Relaxed point defects in TiSn7O16 (Immm)

Each is one defect in a periodic cell, named by the atoms that it adds and removes. Nearby atoms may have rearranged, and its site needn't be the most stable one. Unless it was free, the lattice is the bulk crystal's, which may come from another functional.

One Ti vacancy (O64Sn28Ti3, charge -4), loosely relaxed in r2SCAN:
95
Lattice="-6.7075 6.7003 0 6.7075 6.7003 0 0 0 -12.691" pbc="T T T"
O -1.283 6.701 -11.16
O 1.284 6.701 -11.16
Sn 0.001 3.308 -11.147
O -2.059 3.353 -11.073
O 2.061 3.354 -11.073
Sn -3.363 6.7 -11.11
Sn 3.364 6.701 -11.11
O -2.06 10.048 -11.073
O 2.061 10.047 -11.072
Sn 0.001 10.094 -11.147
O -5.291 6.697 -10.976
O 5.292 6.697 -10.976
Sn 0.001 0.001 -9.642
Sn 0.001 6.701 -9.553
O 0.001 2.073 -9.488
Sn -3.352 3.35 -9.483
Sn 3.355 3.351 -9.483
O 0 4.653 -9.521
O -3.243 5.379 -9.469
O 3.245 5.379 -9.47
O -3.246 8.022 -9.47
O 3.247 8.022 -9.47
O 0 8.749 -9.521
O 0 11.328 -9.486
Sn 0.001 3.35 -7.929
O -5.404 6.701 -7.927
Sn -3.366 6.701 -7.917
O -1.299 6.701 -7.925
O 1.3 6.701 -7.925
Sn 3.368 6.701 -7.918
O 5.405 6.701 -7.927
Sn 0.001 10.051 -7.928
O -2.074 3.332 -7.836
O 2.075 3.332 -7.836
O -2.074 10.069 -7.836
O 2.076 10.069 -7.836
Sn 0.001 0 -6.346
O 0.001 2.047 -6.346
Ti -3.354 3.35 -6.346
Ti 3.354 3.351 -6.346
O 0 4.658 -6.346
O -3.333 5.351 -6.346
O 3.335 5.351 -6.346
Sn 0 6.701 -6.346
O -3.334 8.05 -6.346
O 3.335 8.05 -6.346
O 0.001 8.743 -6.346
O 0 11.354 -6.346
O -2.074 3.332 -4.856
O 2.075 3.333 -4.856
O -2.074 10.068 -4.856
O 2.075 10.069 -4.856
Sn 0.001 3.35 -4.764
O -5.404 6.7 -4.765
Sn -3.367 6.701 -4.774
O -1.299 6.702 -4.766
O 1.3 6.701 -4.767
Sn 3.368 6.701 -4.774
O 5.405 6.701 -4.765
Sn 0 10.051 -4.764
O 0.002 2.073 -3.204
Sn -3.352 3.351 -3.209
Sn 3.355 3.351 -3.209
O 0.001 4.653 -3.172
O -3.243 5.379 -3.222
O 3.245 5.379 -3.222
O -3.248 8.022 -3.221
O 3.245 8.022 -3.222
O 0.001 8.749 -3.171
O -0.001 11.328 -3.205
Sn 0 6.701 -3.138
Sn 0 0.001 -3.05
O -5.291 6.692 -1.716
O 5.292 6.7 -1.716
O -2.06 3.354 -1.619
O 2.061 3.354 -1.619
Sn -3.363 6.7 -1.582
Sn 3.364 6.701 -1.582
O -2.06 10.047 -1.619
O 2.061 10.047 -1.619
Sn 0 3.309 -1.545
O -1.283 6.701 -1.532
O 1.283 6.701 -1.531
Sn 0 10.095 -1.545
O 0.002 2.099 -0.001
Sn -3.353 3.351 0
Sn 3.354 3.351 0
O 0 4.76 0
O -3.281 5.378 0
O 3.283 5.379 -0.001
Ti 0 6.701 0
O -3.284 8.023 0
O 3.284 8.023 0
O 0 8.642 0
O 0.003 11.302 0

One Ti vacancy (O64Sn28Ti3, charge -3, atomic moments summing to 0.8 μB), loosely relaxed in r2SCAN:
95
Lattice="-6.7075 6.7003 0 6.7075 6.7003 0 0 0 -12.691" pbc="T T T"
O -1.278 6.701 -11.165
O 1.28 6.701 -11.166
O -2.056 3.348 -11.08
Sn 0.001 3.323 -11.139
O 2.057 3.349 -11.08
Sn -3.353 6.7 -11.111
Sn 3.355 6.701 -11.111
O -2.056 10.053 -11.08
Sn 0.001 10.079 -11.139
O 2.057 10.053 -11.08
O -5.308 6.698 -11.006
O 5.31 6.698 -11.006
Sn 0.001 0 -9.624
Sn 0.001 6.701 -9.551
O 0.001 2.069 -9.497
Sn -3.353 3.35 -9.484
Sn 3.355 3.351 -9.484
O 0 4.652 -9.519
O -3.262 5.382 -9.482
O 3.264 5.382 -9.482
O -3.264 8.019 -9.482
O 3.265 8.019 -9.482
O 0 8.749 -9.519
O 0 11.332 -9.496
Sn 0.001 3.348 -7.926
O -5.404 6.7 -7.932
Sn -3.364 6.701 -7.918
O -1.3 6.701 -7.929
O 1.301 6.701 -7.929
Sn 3.366 6.701 -7.919
O 5.405 6.701 -7.932
Sn 0.001 10.053 -7.925
O -2.074 3.334 -7.841
O 2.075 3.335 -7.841
O -2.074 10.066 -7.841
O 2.076 10.066 -7.841
Sn 0.001 0 -6.346
O 0.001 2.045 -6.346
Ti -3.353 3.35 -6.346
Ti 3.354 3.35 -6.346
O 0 4.658 -6.346
O -3.337 5.351 -6.346
O 3.339 5.351 -6.346
Sn 0.001 6.701 -6.346
O -3.338 8.05 -6.346
O 3.338 8.05 -6.346
O 0.001 8.743 -6.346
O 0 11.356 -6.346
O -2.074 3.334 -4.851
O 2.076 3.335 -4.851
O -2.075 10.066 -4.851
O 2.076 10.067 -4.851
Sn 0.001 3.348 -4.766
O -5.403 6.7 -4.76
Sn -3.364 6.7 -4.773
O -1.3 6.701 -4.763
O 1.301 6.701 -4.762
Sn 3.365 6.701 -4.773
O 5.405 6.701 -4.76
Sn 0 10.052 -4.766
O 0.001 2.069 -3.195
Sn -3.353 3.351 -3.208
Sn 3.354 3.351 -3.208
O 0.001 4.652 -3.173
O -3.262 5.382 -3.21
O 3.264 5.382 -3.21
O -3.265 8.019 -3.21
O 3.264 8.019 -3.21
O 0.001 8.749 -3.172
O -0.001 11.332 -3.196
Sn 0.001 0 -3.067
Sn 0 6.701 -3.141
O -5.308 6.697 -1.687
O 5.31 6.7 -1.686
O -2.056 3.349 -1.612
Sn 0 3.323 -1.553
O 2.057 3.349 -1.612
Sn -3.354 6.7 -1.581
Sn 3.354 6.701 -1.581
O -2.056 10.052 -1.612
Sn 0.001 10.079 -1.553
O 2.057 10.053 -1.612
O -1.279 6.701 -1.526
O 1.28 6.701 -1.526
O 0 2.075 -0.001
Sn -3.353 3.351 0
Sn 3.354 3.351 -0.001
O 0 4.746 0
O -3.291 5.38 0
O 3.293 5.38 0
Ti 0 6.701 0
O -3.293 8.021 0
O 3.293 8.021 0
O 0.001 8.656 0
O 0 11.329 0

One Sn vacancy (O64Sn27Ti4, charge -4), loosely relaxed in r2SCAN:
95
Lattice="-6.7075 6.7003 0 6.7075 6.7003 0 0 0 -12.691" pbc="T T T"
O 0 4.695 -12.674
Ti 0.001 6.702 -12.66
O 0.002 8.706 -12.674
Ti 0.001 0.001 -12.513
O -5.343 6.699 -11.364
O 5.344 6.701 -11.366
O -1.284 6.703 -11.197
O 1.285 6.701 -11.196
O -2.06 3.342 -11.108
Sn 0.001 3.287 -11.086
O 2.061 3.346 -11.108
Sn -3.38 6.701 -11.112
Sn 3.38 6.701 -11.112
O -2.06 10.056 -11.108
Sn 0.001 10.115 -11.084
O 2.062 10.058 -11.108
O 0.004 2.095 -9.513
Sn -3.353 3.351 -9.495
Sn 3.354 3.351 -9.496
O -0.002 4.699 -9.519
O -3.278 5.39 -9.524
O 3.281 5.39 -9.524
Sn 0 6.702 -9.539
O -3.281 8.011 -9.523
O 3.282 8.011 -9.523
O 0.001 8.704 -9.518
O 0 11.309 -9.512
Sn 0 3.288 -7.953
Sn 0.001 10.116 -7.953
Sn -3.38 6.7 -7.909
O -1.318 6.702 -7.922
O 1.32 6.7 -7.922
Sn 3.383 6.701 -7.908
O -2.091 3.346 -7.843
O 2.092 3.347 -7.843
O -5.307 6.695 -7.823
O 5.309 6.694 -7.823
O -2.091 10.055 -7.843
O 2.093 10.056 -7.843
Sn 0 0.001 -6.454
Ti -3.353 3.352 -6.362
Ti 3.355 3.351 -6.362
O 0.001 4.655 -6.362
O 0.001 8.747 -6.363
O 0.001 2.055 -6.323
O -3.276 5.329 -6.305
O 3.279 5.328 -6.305
Sn 0.001 6.701 -6.347
O -3.279 8.072 -6.306
O 3.28 8.072 -6.306
O 0.001 11.346 -6.321
O -2.067 3.331 -4.819
O 2.069 3.331 -4.819
Sn 0.001 3.352 -4.776
Sn -3.372 6.701 -4.779
Sn 3.375 6.701 -4.78
Sn 0.001 10.048 -4.775
O -2.068 10.069 -4.82
O 2.07 10.069 -4.819
O -5.409 6.701 -4.745
O -1.3 6.702 -4.736
O 1.303 6.701 -4.736
O 5.411 6.701 -4.744
O 0.001 2.068 -3.174
Sn -3.352 3.351 -3.214
Sn 3.355 3.351 -3.215
O 0.001 4.653 -3.167
O -3.321 5.396 -3.178
O 3.323 5.396 -3.178
O -3.322 8.006 -3.177
O 3.323 8.006 -3.178
O 0.001 8.748 -3.166
O 0.001 11.333 -3.174
Sn 0.001 0 -3.134
Sn 0.001 6.7 -3.128
O -2.051 3.338 -1.612
Sn 0.001 3.348 -1.554
O 2.053 3.34 -1.613
O -5.411 6.7 -1.562
Sn -3.382 6.7 -1.573
Sn 3.384 6.701 -1.574
O 5.413 6.701 -1.561
O -2.051 10.062 -1.613
Sn 0.001 10.055 -1.554
O 2.053 10.063 -1.613
O -1.282 6.701 -1.517
O 1.284 6.7 -1.516
O 0.002 2.031 -0.019
Sn -3.352 3.351 -0.006
Sn 3.355 3.351 -0.006
O -3.28 5.376 -0.02
O 3.283 5.377 -0.02
O -3.282 8.025 -0.02
O 3.282 8.025 -0.02
O 0 11.37 -0.019

One Sn vacancy (O64Sn27Ti4, charge -3, atomic moments summing to 0.8 μB), loosely relaxed in r2SCAN:
95
Lattice="-6.7075 6.7003 0 6.7075 6.7003 0 0 0 -12.691" pbc="T T T"
O 0.001 4.694 -12.673
Ti 0 6.701 -12.668
O 0.001 8.708 -12.673
Ti 0 0.001 -12.507
O -5.347 6.7 -11.349
O 5.347 6.701 -11.35
O -1.285 6.702 -11.191
O 1.286 6.701 -11.191
O -2.055 3.333 -11.096
Sn 0.001 3.29 -11.094
O 2.057 3.334 -11.096
Sn -3.378 6.7 -11.115
Sn 3.379 6.701 -11.115
O -2.055 10.067 -11.096
Sn 0.001 10.112 -11.093
O 2.057 10.069 -11.096
Sn 0.001 6.702 -9.55
O 0.002 2.072 -9.494
Sn -3.354 3.351 -9.493
Sn 3.355 3.351 -9.493
O 0 4.685 -9.52
O -3.289 5.391 -9.517
O 3.292 5.391 -9.518
O -3.291 8.01 -9.517
O 3.292 8.01 -9.517
O 0.001 8.718 -9.52
O 0.001 11.334 -9.494
Sn 0.001 3.316 -7.941
O -5.329 6.695 -7.851
Sn -3.359 6.701 -7.916
O -1.307 6.701 -7.928
O 1.309 6.7 -7.928
Sn 3.362 6.701 -7.917
O 5.333 6.695 -7.851
Sn 0.001 10.087 -7.942
O -2.086 3.347 -7.846
O 2.088 3.348 -7.845
O -2.086 10.054 -7.845
O 2.087 10.055 -7.845
Ti -3.353 3.35 -6.358
Ti 3.355 3.351 -6.358
O 0.001 4.655 -6.354
Sn -6.705 6.7 -6.414
O 0.001 8.747 -6.355
O 0.001 2.047 -6.333
O -3.301 5.337 -6.323
O 3.303 5.337 -6.324
Sn 0.001 6.701 -6.345
O -3.302 8.063 -6.324
O 3.303 8.063 -6.324
O 0 11.354 -6.332
O -2.07 3.334 -4.83
Sn 0.001 3.349 -4.77
O 2.072 3.335 -4.83
Sn -3.367 6.701 -4.778
Sn 3.37 6.701 -4.779
O -2.07 10.066 -4.83
Sn 0.001 10.051 -4.77
O 2.072 10.066 -4.83
O -5.407 6.7 -4.746
O -1.301 6.701 -4.742
O 1.304 6.701 -4.742
O 5.41 6.701 -4.746
O 0.001 2.065 -3.177
Sn -3.352 3.351 -3.212
Sn 3.355 3.351 -3.212
O 0.001 4.654 -3.169
O -3.322 5.396 -3.182
O 3.324 5.396 -3.182
O -3.322 8.006 -3.182
O 3.324 8.006 -3.182
O 0.001 8.747 -3.169
O 0.001 11.336 -3.177
Sn 0.001 0 -3.123
Sn 0.001 6.701 -3.129
O -2.051 3.337 -1.61
Sn 0.001 3.347 -1.556
O 2.053 3.338 -1.611
O -5.41 6.7 -1.556
Sn -3.381 6.701 -1.573
Sn 3.383 6.701 -1.573
O 5.411 6.701 -1.557
O -2.051 10.063 -1.611
Sn 0.001 10.055 -1.556
O 2.053 10.064 -1.611
O -1.281 6.701 -1.515
O 1.283 6.7 -1.515
O 0.002 2.029 -0.015
Sn -3.353 3.351 -0.003
Sn 3.355 3.351 -0.003
O -3.28 5.375 -0.017
O 3.282 5.375 -0.017
O -3.281 8.026 -0.017
O 3.282 8.026 -0.017
O 0 11.372 -0.015

One interstitial Ti atom (O64Sn28Ti5, charge +4), loosely relaxed in r2SCAN:
97
Lattice="-6.7075 6.7003 0 6.7075 6.7003 0 0 0 -12.691" pbc="T T T"
O -0.186 2.05 -12.686
O 0.037 4.723 -12.685
O -3.413 5.399 -12.685
O 3.42 5.463 -12.685
Ti 0.05 6.758 -12.683
O -3.207 8.008 -12.688
O 3.455 8.002 -12.687
Ti -5.107 8.253 -12.667
O -0.073 8.72 -12.685
Sn 3.336 10.028 -12.685
Sn -3.1 10.206 -12.689
O -0.04 11.344 -12.687
O 2.017 3.08 -11.304
O -5.42 6.926 -11.334
O -1.207 6.646 -11.155
O 1.274 6.759 -11.188
O -2.103 3.455 -11.073
Sn -0.101 3.499 -11.065
O 5.404 6.633 -11.116
Sn 3.299 6.739 -11.072
Sn 0.036 10.002 -11.063
O 2.05 9.995 -11.098
Sn -3.196 6.572 -11.042
O -2.02 10.085 -11.029
O -0.021 2.09 -9.566
O 3.249 5.353 -9.561
O -3.345 7.962 -9.554
O 0.091 11.392 -9.55
Sn 0.02 0.043 -9.511
O 0.113 4.693 -9.485
O -3.45 5.364 -9.48
Sn 0.04 6.731 -9.492
O 3.384 7.987 -9.497
O -0.014 8.758 -9.482
Sn -3.372 10.005 -9.457
Sn 3.318 10.02 -9.437
O -1.313 6.67 -7.955
O 5.397 6.665 -7.963
O 2.071 3.294 -7.86
O -2.066 3.372 -7.864
Sn 0.004 3.355 -7.897
Sn -3.356 6.691 -7.882
O 1.321 6.742 -7.914
Sn 3.355 6.658 -7.899
O -5.402 6.769 -7.938
O -2.073 10.075 -7.868
Sn 0.002 10.09 -7.9
O 2.066 10.019 -7.825
O -0.044 2.041 -6.341
O 0.031 4.675 -6.337
O -3.377 5.342 -6.338
O 3.35 5.318 -6.339
Sn -0.019 6.722 -6.341
Sn 6.681 6.722 -6.343
O 3.411 8.027 -6.34
O -3.311 8.052 -6.339
O -0.056 8.762 -6.341
Ti -3.32 10.032 -6.337
Ti 3.375 10.015 -6.338
O 0.008 11.398 -6.339
O 2.067 10.017 -4.853
O 2.07 3.291 -4.82
O -2.065 3.37 -4.812
Sn 0.004 3.351 -4.78
Sn -3.357 6.693 -4.794
O 1.318 6.744 -4.766
Sn 3.354 6.659 -4.782
O -2.074 10.072 -4.808
Sn 0.002 10.087 -4.78
O -1.314 6.673 -4.724
O 5.398 6.668 -4.719
O -5.402 6.773 -4.747
Sn 0.024 0.041 -3.173
O 0.114 4.691 -3.193
O -3.455 5.365 -3.196
Sn 0.038 6.729 -3.187
O 3.38 7.987 -3.182
O -0.011 8.757 -3.198
Sn -3.377 10.006 -3.22
Sn 3.32 10.021 -3.24
O -0.02 2.085 -3.113
O 3.244 5.354 -3.121
O -3.352 7.963 -3.122
O 0.096 11.392 -3.131
O -2.017 10.09 -1.655
O -2.099 3.457 -1.605
Sn -0.094 3.495 -1.613
Sn -3.201 6.575 -1.634
O 5.394 6.627 -1.577
Sn 3.292 6.737 -1.608
Sn 0.038 10 -1.617
O 2.051 9.996 -1.581
O -1.21 6.645 -1.523
O 1.27 6.757 -1.49
O 2.02 3.086 -1.377
O -5.436 6.921 -1.328
Ti 6.301 6.422 -0.007

One interstitial Ti atom (O64Sn28Ti5, charge +3, atomic moments summing to 0.9 μB), loosely relaxed in r2SCAN:
97
Lattice="-6.7075 6.7003 0 6.7075 6.7003 0 0 0 -12.691" pbc="T T T"
O -0.243 2.091 -12.686
O 0.035 4.744 -12.685
O -3.395 5.381 -12.685
O 3.378 5.437 -12.685
Ti 6.388 6.508 -12.69
Ti 0.051 6.766 -12.684
O -3.217 7.983 -12.686
O 3.456 7.999 -12.686
Ti -5.162 8.206 -12.68
O -0.07 8.718 -12.685
Sn 3.336 10.023 -12.686
Sn -3.136 10.17 -12.687
O -0.03 11.347 -12.685
O 2.004 3.085 -11.28
O -5.379 6.871 -11.263
O -1.213 6.647 -11.153
O 1.283 6.761 -11.186
O -2.104 3.457 -11.066
Sn -0.099 3.503 -11.073
O 5.405 6.633 -11.102
Sn 3.32 6.724 -11.079
Sn 0.03 10.03 -11.08
O 2.05 9.992 -11.095
Sn -3.214 6.577 -11.046
O -2.03 10.084 -11.032
O -0.024 2.092 -9.56
Sn 0.027 0.04 -9.521
O 0.104 4.697 -9.483
O -3.428 5.361 -9.471
O 3.243 5.352 -9.55
Sn 0.042 6.738 -9.502
O -3.325 7.966 -9.539
O 3.377 7.985 -9.497
O -0.014 8.767 -9.494
Sn -3.387 10.005 -9.469
O 0.091 11.388 -9.536
Sn 3.316 10.019 -9.441
O -1.304 6.677 -7.951
O 5.402 6.67 -7.961
O 2.067 3.295 -7.855
O -2.07 3.367 -7.86
Sn 0 3.353 -7.902
Sn -3.35 6.693 -7.887
O 1.321 6.748 -7.914
Sn 3.36 6.66 -7.902
O -5.398 6.77 -7.933
O -2.082 10.076 -7.869
Sn -0.004 10.086 -7.905
O 2.063 10.017 -7.823
O -0.045 2.043 -6.34
O 0.026 4.674 -6.339
O -3.37 5.344 -6.339
O 3.349 5.322 -6.339
Sn -0.013 6.723 -6.34
Sn 6.685 6.721 -6.341
O 3.41 8.026 -6.339
O -3.306 8.052 -6.339
O -0.059 8.763 -6.34
Ti -3.321 10.032 -6.338
Ti 3.371 10.015 -6.339
O 0.005 11.394 -6.34
O 2.064 10.017 -4.856
O 2.067 3.295 -4.824
O -2.07 3.367 -4.817
Sn 0 3.353 -4.777
Sn -3.35 6.693 -4.791
O 1.32 6.748 -4.765
Sn 3.359 6.66 -4.777
O -2.082 10.075 -4.807
Sn -0.004 10.086 -4.775
O -1.305 6.677 -4.728
O 5.402 6.67 -4.721
O -5.399 6.769 -4.749
Sn 0.028 0.039 -3.161
O 0.105 4.696 -3.196
O -3.43 5.362 -3.205
Sn 0.04 6.738 -3.178
O 3.376 7.984 -3.182
O -0.013 8.767 -3.186
Sn -3.388 10.004 -3.209
Sn 3.317 10.019 -3.237
O -0.023 2.091 -3.12
O 3.241 5.352 -3.13
O -3.33 7.965 -3.138
O 0.092 11.387 -3.145
O -2.103 3.458 -1.613
Sn -0.097 3.501 -1.607
Sn -3.216 6.578 -1.631
O 5.402 6.629 -1.582
Sn 3.319 6.723 -1.601
Sn 0.03 10.03 -1.599
O 2.05 9.992 -1.585
O -2.029 10.085 -1.649
O -1.214 6.647 -1.525
O 1.282 6.761 -1.493
O 2.006 3.088 -1.4
O -5.387 6.869 -1.41

One interstitial Sn atom (O64Sn29Ti4, charge +4), loosely relaxed in r2SCAN:
97
Lattice="-6.7075 6.7003 0 6.7075 6.7003 0 0 0 -12.691" pbc="T T T"
Sn 1.62 1.621 -12.689
O 2.042 3.175 -11.306
O -5.42 6.822 -11.318
O -1.202 6.649 -11.15
O 1.283 6.757 -11.201
O -2.125 3.476 -11.067
Sn -0.135 3.536 -11.068
O 5.403 6.642 -11.112
Sn 3.307 6.756 -11.075
Sn 0.045 10 -11.059
O 2.048 10.017 -11.106
Sn -3.195 6.546 -11.04
O -2.002 10.083 -11.009
O 0.01 2.102 -9.593
O 3.258 5.366 -9.565
O -3.365 7.971 -9.576
O 0.107 4.704 -9.481
O -3.435 5.366 -9.462
Sn -6.661 6.744 -9.524
Sn 0.052 6.736 -9.495
O 3.371 8 -9.5
O 0.013 8.759 -9.48
Sn -3.383 10.017 -9.463
O 0.094 11.391 -9.547
Sn 3.307 10.029 -9.434
O -1.306 6.698 -7.962
O 5.411 6.693 -7.979
O 2.072 3.31 -7.861
O -2.06 3.364 -7.875
Sn 0.009 3.354 -7.905
Sn -3.348 6.714 -7.888
O 1.331 6.739 -7.915
Sn 3.369 6.668 -7.905
O -5.393 6.776 -7.937
O -2.074 10.072 -7.881
Sn 0.002 10.095 -7.904
O 2.066 10.031 -7.821
Sn -0.021 0.029 -6.347
O -0.034 2.047 -6.347
Ti -3.322 3.328 -6.347
O 0.018 4.679 -6.347
O 3.377 5.328 -6.347
O -3.354 5.355 -6.348
Sn -0.013 6.727 -6.346
O 3.418 8.035 -6.347
O -3.308 8.07 -6.347
O -0.05 8.768 -6.347
Ti -3.313 10.044 -6.348
O -0.009 11.406 -6.347
O 2.066 10.032 -4.874
O 2.072 3.311 -4.834
O -2.06 3.365 -4.819
Sn 0.009 3.355 -4.789
Sn -3.349 6.712 -4.806
O 1.33 6.738 -4.778
Sn 3.368 6.668 -4.79
O -5.393 6.775 -4.758
O -2.074 10.072 -4.814
Sn 0.002 10.096 -4.79
O -1.307 6.697 -4.732
O 5.411 6.692 -4.715
Sn 3.307 10.029 -3.26
O 0.109 4.703 -3.212
O -3.436 5.367 -3.23
Sn -6.66 6.745 -3.17
Sn 0.05 6.736 -3.199
O 3.371 8 -3.194
O 0.013 8.758 -3.215
Sn -3.382 10.016 -3.233
O 0.012 2.102 -3.102
O 3.257 5.365 -3.128
O -3.367 7.97 -3.119
O 0.094 11.391 -3.147
Sn -3.196 6.548 -1.653
O -2.002 10.082 -1.686
O -2.124 3.474 -1.627
Sn -0.134 3.535 -1.626
O 5.401 6.643 -1.584
Sn 3.304 6.756 -1.619
Sn 0.046 9.999 -1.636
O 2.048 10.015 -1.589
O -1.203 6.65 -1.544
O 1.281 6.758 -1.493
O 2.042 3.174 -1.386
O -5.423 6.823 -1.371
O -0.28 2.098 0
O 0.014 4.749 -0.001
O -3.376 5.392 -0.001
O 3.488 5.494 -0.002
Ti 6.294 6.395 -0.004
Ti 0.048 6.771 -0.001
O -3.137 7.998 -0.001
O 3.446 8.019 -0.001
O -0.075 8.724 -0.002
Sn 3.33 10.035 -0.002
Sn -3.014 10.248 -0.002
O -0.109 11.314 -0.002

One interstitial Sn atom (O64Sn29Ti4, charge +2), loosely relaxed in r2SCAN:
97
Lattice="-6.7075 6.7003 0 6.7075 6.7003 0 0 0 -12.691" pbc="T T T"
O -0.299 2.095 -12.684
O 0.002 4.75 -12.684
O -3.385 5.366 -12.685
O 3.403 5.478 -12.687
Ti 0.032 6.757 -12.681
O -3.128 7.987 -12.684
O 3.441 8.011 -12.689
Sn -5.093 8.312 -12.673
O -0.082 8.711 -12.686
Sn 3.336 10.022 -12.686
Sn -2.996 10.24 -12.688
O -0.097 11.308 -12.687
O 2.023 3.166 -11.27
O -5.406 6.812 -11.278
O 1.283 6.765 -11.183
Sn -0.134 3.527 -11.056
O -1.201 6.634 -11.136
O 5.392 6.624 -11.113
Sn 3.308 6.742 -11.071
Sn 0.041 9.998 -11.055
O 2.044 9.994 -11.094
O -2.127 3.474 -11.047
Sn -3.204 6.533 -11.028
O -1.994 10.091 -10.983
O -0.014 2.093 -9.563
Sn 3.312 3.313 -9.45
O 0.096 4.7 -9.457
O 3.248 5.367 -9.546
Sn -6.665 6.732 -9.525
Sn 0.053 6.731 -9.488
O -3.35 7.962 -9.55
O 3.376 7.995 -9.491
O 0.005 8.75 -9.468
O 0.103 11.377 -9.527
O -3.431 5.352 -9.437
Sn 3.299 10.02 -9.424
O 5.408 6.67 -7.969
Sn 0 3.344 -7.893
O -2.07 3.359 -7.856
Sn -3.35 6.708 -7.878
O -1.307 6.685 -7.949
O 1.33 6.738 -7.902
Sn 3.368 6.662 -7.899
O -5.395 6.771 -7.924
O -2.08 10.075 -7.864
Sn -0.009 10.087 -7.896
O 2.059 3.302 -7.835
O 2.055 10.013 -7.806
O -0.054 2.034 -6.34
Ti -3.324 3.324 -6.338
O 0.009 4.673 -6.337
O -3.359 5.346 -6.338
O 3.367 5.326 -6.34
Sn -0.018 6.718 -6.341
Sn 6.682 6.717 -6.344
O 3.421 8.027 -6.341
O -3.298 8.06 -6.338
O -0.06 8.758 -6.34
Ti -3.317 10.04 -6.337
O -0.003 11.395 -6.338
O 2.057 10.011 -4.874
Sn 0.002 3.341 -4.784
O 2.06 3.301 -4.845
O -2.069 3.359 -4.826
Sn -3.352 6.708 -4.798
O 1.327 6.74 -4.778
Sn 3.367 6.663 -4.784
O -5.396 6.771 -4.767
O -2.077 10.072 -4.815
Sn -0.006 10.085 -4.783
O -1.307 6.687 -4.726
O 5.407 6.672 -4.714
Sn 3.302 10.02 -3.256
Sn 3.312 3.313 -3.228
O 0.1 4.698 -3.219
O -3.437 5.353 -3.237
Sn -6.662 6.733 -3.163
Sn 0.052 6.729 -3.188
O 3.371 7.993 -3.19
O 0.011 8.749 -3.212
O 0.108 11.376 -3.154
O -0.009 2.092 -3.114
O 3.238 5.367 -3.137
O -3.366 7.962 -3.123
O -1.993 10.092 -1.701
O -2.124 3.474 -1.633
Sn -0.129 3.525 -1.62
Sn -3.204 6.535 -1.646
O 5.38 6.61 -1.581
Sn 3.3 6.74 -1.611
Sn 0.042 9.995 -1.625
O 2.045 9.995 -1.586
O -1.203 6.637 -1.538
O 1.28 6.758 -1.492
O 2.024 3.162 -1.397
O -5.431 6.814 -1.379
Ti 6.311 6.408 -0.009

One interstitial Sn atom (O64Sn29Ti4, charge +3, atomic moments summing to 0.9 μB), loosely relaxed in r2SCAN:
97
Lattice="-6.7075 6.7003 0 6.7075 6.7003 0 0 0 -12.691" pbc="T T T"
Sn -5.095 8.292 -12.689
O 2.031 3.156 -11.299
O -5.391 6.823 -11.275
O -1.196 6.651 -11.15
O 1.289 6.761 -11.189
O -2.124 3.472 -11.064
Sn -0.132 3.537 -11.067
O 5.387 6.637 -11.099
Sn 3.316 6.749 -11.077
Sn 0.045 10.009 -11.064
O 2.049 10.016 -11.099
Sn -3.191 6.546 -11.033
O -2.002 10.085 -11.006
O -0.003 2.107 -9.581
O 3.256 5.362 -9.554
O -3.341 7.973 -9.56
Sn 0.035 0.047 -9.522
O 0.098 4.71 -9.476
O -3.416 5.36 -9.451
Sn 0.055 6.743 -9.499
O 3.368 8 -9.495
O 0.009 8.763 -9.481
Sn -3.381 10.016 -9.459
O 0.091 11.391 -9.538
Sn 3.309 10.024 -9.433
O -1.302 6.7 -7.958
O 5.407 6.689 -7.967
O 2.068 3.31 -7.856
O -2.062 3.364 -7.867
Sn 0.005 3.359 -7.906
Sn -3.347 6.714 -7.889
O 1.33 6.741 -7.914
Sn 3.366 6.672 -7.904
O -5.391 6.776 -7.935
O -2.073 10.077 -7.874
Sn 0.001 10.094 -7.905
O 2.063 10.029 -7.819
Sn -0.015 0.029 -6.348
O -0.034 2.049 -6.347
Ti -3.324 3.33 -6.347
O 0.019 4.683 -6.347
O 3.368 5.329 -6.347
O -3.354 5.355 -6.348
Sn -0.01 6.73 -6.347
O 3.415 8.038 -6.347
O -3.305 8.07 -6.346
O -0.047 8.768 -6.347
Ti -3.316 10.047 -6.346
O 0 11.406 -6.347
O 2.064 10.03 -4.875
O 2.068 3.311 -4.839
O -2.062 3.365 -4.828
Sn 0.005 3.359 -4.788
Sn -3.346 6.712 -4.805
O 1.33 6.741 -4.78
Sn 3.366 6.672 -4.791
O -5.391 6.775 -4.762
O -2.072 10.077 -4.822
Sn 0.002 10.094 -4.789
O -1.303 6.7 -4.735
O 5.406 6.688 -4.728
Sn 3.31 10.024 -3.26
Sn 0.036 0.047 -3.174
O 0.1 4.71 -3.217
O -3.417 5.36 -3.242
Sn 0.054 6.743 -3.194
O 3.367 7.998 -3.199
O 0.01 8.763 -3.213
Sn -3.381 10.016 -3.235
O 0.092 11.39 -3.157
O -0.002 2.107 -3.114
O 3.253 5.362 -3.141
O -3.345 7.973 -3.133
Sn -3.193 6.546 -1.66
O -2.001 10.086 -1.689
O -2.124 3.472 -1.63
Sn -0.131 3.536 -1.626
O 5.384 6.635 -1.599
Sn 3.315 6.749 -1.618
Sn 0.046 10.009 -1.631
O 2.049 10.016 -1.594
O -1.198 6.652 -1.542
O 1.289 6.76 -1.503
O 2.032 3.155 -1.392
O -5.396 6.823 -1.414
O -0.284 2.113 -0.001
O 0.012 4.756 -0.001
O -3.368 5.386 -0.001
O 3.412 5.48 -0.003
Ti 6.318 6.421 -0.006
Ti 0.054 6.77 -0.002
O -3.134 7.998 -0.001
O 3.431 8.019 -0.003
O -0.069 8.72 -0.002
Sn 3.327 10.033 -0.001
Sn -3.022 10.242 -0.002
O -0.096 11.303 -0.001
